Relaxed structures: Fm-3m RbBr(100) on Fm-3m MgS(100)

5 cells of RbBr(100) on 9 of MgS(100), with [031] along [011]; the film is strained by +1.4% and +1.4% in the plane and +0.0% along its normal. The learned potential PET-MAD placed the film on the substrate, for up to three pairs of terminations. DFT then relaxed up to 6 Å on each side of the interface, with the rest of the substrate held and the rest of the film rigid, and the same atoms of each slab alone.

The interface (30 Br, 63 Mg, 30 Rb and 63 S atoms), relaxed in r2SCAN+rVV10:
186
Lattice="10.9889 0 0 0 10.9889 0 0 0 50.4" pbc="T T F"
S 1.83 1.828 7.13
S 5.493 1.828 7.13
S 9.156 1.828 7.13
S 1.83 5.491 7.13
S 5.493 5.491 7.13
S 9.156 5.491 7.13
S 1.83 9.153 7.13
S 5.493 9.153 7.13
S 9.156 9.153 7.13
Mg 3.66 -0.001 7.313
Mg 7.323 -0.001 7.313
Mg 10.986 -0.001 7.313
Mg 3.66 3.662 7.313
Mg 7.323 3.662 7.313
Mg 10.986 3.662 7.313
Mg 3.66 7.325 7.313
Mg 7.323 7.325 7.313
Mg 10.986 7.325 7.313
Mg 1.831 1.831 9.741
Mg 5.494 1.831 9.741
Mg 9.157 1.831 9.741
Mg 1.831 5.494 9.741
Mg 5.494 5.494 9.741
Mg 9.157 5.494 9.741
Mg 1.831 9.156 9.741
Mg 5.494 9.156 9.741
Mg 9.157 9.156 9.741
S -0.001 3.66 9.821
S 3.662 3.66 9.821
S 7.325 3.66 9.821
S -0.001 7.323 9.821
S 3.662 7.323 9.821
S 7.325 7.323 9.821
S -0.001 10.986 9.821
S 3.662 10.986 9.821
S 7.325 10.986 9.821
Mg 0 0 12.385
Mg 3.663 0 12.385
Mg 7.326 0 12.385
S 1.831 1.831 12.385
S 5.494 1.831 12.385
S 9.157 1.831 12.385
Mg 0 3.663 12.385
Mg 3.663 3.663 12.385
Mg 7.326 3.663 12.385
S 1.831 5.494 12.385
S 5.494 5.494 12.385
S 9.157 5.494 12.385
Mg 0 7.326 12.385
Mg 3.663 7.326 12.385
Mg 7.326 7.326 12.385
S 1.831 9.157 12.385
S 5.494 9.157 12.385
S 9.157 9.157 12.385
S 0 0 14.975
S 3.663 0 14.975
S 7.326 0 14.975
Mg 1.831 1.831 14.975
Mg 5.494 1.831 14.975
Mg 9.157 1.831 14.975
S 0 3.663 14.975
S 3.663 3.663 14.975
S 7.326 3.663 14.975
Mg 1.831 5.494 14.975
Mg 5.494 5.494 14.975
Mg 9.157 5.494 14.975
S 0 7.326 14.975
S 3.663 7.326 14.975
S 7.326 7.326 14.975
Mg 1.831 9.157 14.975
Mg 5.494 9.157 14.975
Mg 9.157 9.157 14.975
Mg 0 0 17.565
Mg 3.663 0 17.565
Mg 7.326 0 17.565
S 1.831 1.831 17.565
S 5.494 1.831 17.565
S 9.157 1.831 17.565
Mg 0 3.663 17.565
Mg 3.663 3.663 17.565
Mg 7.326 3.663 17.565
S 1.831 5.494 17.565
S 5.494 5.494 17.565
S 9.157 5.494 17.565
Mg 0 7.326 17.565
Mg 3.663 7.326 17.565
Mg 7.326 7.326 17.565
S 1.831 9.157 17.565
S 5.494 9.157 17.565
S 9.157 9.157 17.565
S 0.017 0.006 20.136
S 7.325 3.649 20.132
S 3.663 3.666 20.094
S 7.323 7.337 20.137
S 10.984 7.319 20.093
S 3.642 10.979 20.135
S 7.324 10.987 20.13
Mg 5.483 1.812 20.177
Mg 9.183 1.843 20.211
Mg 1.802 1.865 20.209
S 10.974 3.672 20.216
Mg 1.828 5.491 20.216
Mg 5.499 5.513 20.205
Mg 9.151 5.473 20.206
S 3.672 7.311 20.215
Mg 1.857 9.12 20.207
Mg 5.466 9.14 20.212
Mg 9.164 9.174 20.179
Mg 3.675 3.678 22.528
Mg 10.969 7.309 22.525
Mg 7.308 3.599 22.617
Mg 7.343 7.385 22.63
Mg 0.056 10.981 22.625
Mg 3.606 10.986 22.622
Mg 7.32 10.987 22.614
S 5.447 1.805 22.759
S 1.845 1.858 22.839
S 5.547 5.437 22.827
S 1.823 5.49 22.828
S 9.102 5.544 22.829
S 1.816 9.118 22.833
S 9.198 9.183 22.765
S 9.14 1.802 22.873
S 5.502 9.177 22.877
Mg 10.953 3.715 23.002
Mg 3.689 7.259 22.988
Br 10.734 4.098 25.819
Br 3.89 6.816 25.83
Rb 2.997 3.163 26.088
Rb 7.281 5.454 26.076
Rb 0.626 7.713 26.081
Rb 9.475 0.925 26.205
Rb 5.132 9.975 26.217
Br 6.335 2.239 26.322
Br 8.271 8.648 26.308
Br 1.802 10.943 26.255
Br 2.904 3.283 29.495
Rb 10.593 4.315 29.463
Br 7.3 5.442 29.51
Rb 4.011 6.57 29.463
Br 0.708 7.598 29.492
Br 9.506 1.044 29.582
Rb 6.207 2.148 29.629
Rb 8.397 8.734 29.622
Br 5.095 9.84 29.587
Rb 1.805 10.935 29.592
Rb 9.5 1.044 32.97
Br 6.203 2.143 32.97
Rb 2.906 3.242 32.97
Br 10.598 4.34 32.97
Rb 7.302 5.439 32.97
Br 4.005 6.538 32.97
Rb 0.709 7.637 32.97
Br 8.401 8.736 32.97
Rb 5.104 9.835 32.97
Br 1.807 10.934 32.97
Br 9.5 1.044 36.399
Rb 6.203 2.143 36.399
Br 2.906 3.242 36.399
Rb 10.598 4.34 36.399
Br 7.302 5.439 36.399
Rb 4.005 6.538 36.399
Br 0.709 7.637 36.399
Rb 8.401 8.736 36.399
Br 5.104 9.835 36.399
Rb 1.807 10.934 36.399
Rb 9.512 1.051 39.836
Br 6.198 2.139 39.829
Rb 2.918 3.248 39.836
Br 10.593 4.337 39.829
Rb 7.314 5.446 39.836
Br 4 6.535 39.829
Rb 0.721 7.644 39.836
Br 8.395 8.733 39.829
Rb 5.116 9.842 39.836
Br 1.802 10.931 39.829
Br 9.5 1.039 43.249
Rb 6.204 2.14 43.247
Br 2.906 3.237 43.249
Rb 10.6 4.338 43.247
Br 7.302 5.435 43.249
Rb 4.006 6.535 43.247
Br 0.709 7.632 43.249
Rb 8.402 8.733 43.247
Br 5.104 9.83 43.249
Rb 1.809 10.931 43.247

The strained slab of Fm-3m RbBr(100) alone (30 Br and 30 Rb atoms), relaxed in r2SCAN+rVV10:
60
Lattice="10.9889 0 0 0 10.9889 0 0 0 30.24" pbc="T T F"
Br 10.603 4.337 6.549
Rb 9.505 1.032 6.575
Br 6.206 2.142 6.565
Rb 2.908 3.235 6.559
Rb 7.304 5.437 6.558
Br 4.007 6.536 6.55
Rb 0.717 7.632 6.559
Br 8.405 8.734 6.565
Rb 5.109 9.839 6.578
Br 1.812 10.931 6.563
Br 9.505 1.041 9.982
Rb 6.21 2.141 9.979
Br 2.911 3.241 9.974
Rb 10.606 4.339 9.958
Br 7.307 5.438 9.975
Rb 4.015 6.537 9.958
Br 0.717 7.636 9.974
Rb 8.412 8.733 9.978
Br 5.11 9.835 9.983
Rb 1.815 10.935 9.973
Rb 9.502 1.043 13.411
Br 6.205 2.142 13.411
Rb 2.909 3.24 13.411
Br 10.601 4.339 13.411
Rb 7.304 5.438 13.411
Br 4.008 6.537 13.411
Rb 0.711 7.636 13.411
Br 8.403 8.735 13.411
Rb 5.106 9.834 13.411
Br 1.81 10.933 13.411
Br 9.502 1.043 16.84
Rb 6.205 2.142 16.84
Br 2.909 3.24 16.84
Rb 10.601 4.339 16.84
Br 7.304 5.438 16.84
Rb 4.008 6.537 16.84
Br 0.711 7.636 16.84
Rb 8.403 8.735 16.84
Br 5.106 9.834 16.84
Rb 1.81 10.933 16.84
Rb 9.514 1.05 20.278
Br 6.2 2.138 20.27
Rb 2.921 3.247 20.278
Br 10.596 4.336 20.27
Rb 7.316 5.445 20.278
Br 4.002 6.534 20.27
Rb 0.723 7.643 20.278
Br 8.398 8.732 20.27
Rb 5.119 9.841 20.278
Br 1.804 10.93 20.27
Br 9.502 1.038 23.691
Rb 6.207 2.139 23.688
Br 2.909 3.236 23.691
Rb 10.602 4.337 23.688
Br 7.304 5.434 23.691
Rb 4.009 6.534 23.688
Br 0.711 7.631 23.691
Rb 8.405 8.732 23.688
Br 5.107 9.829 23.691
Rb 1.811 10.93 23.688
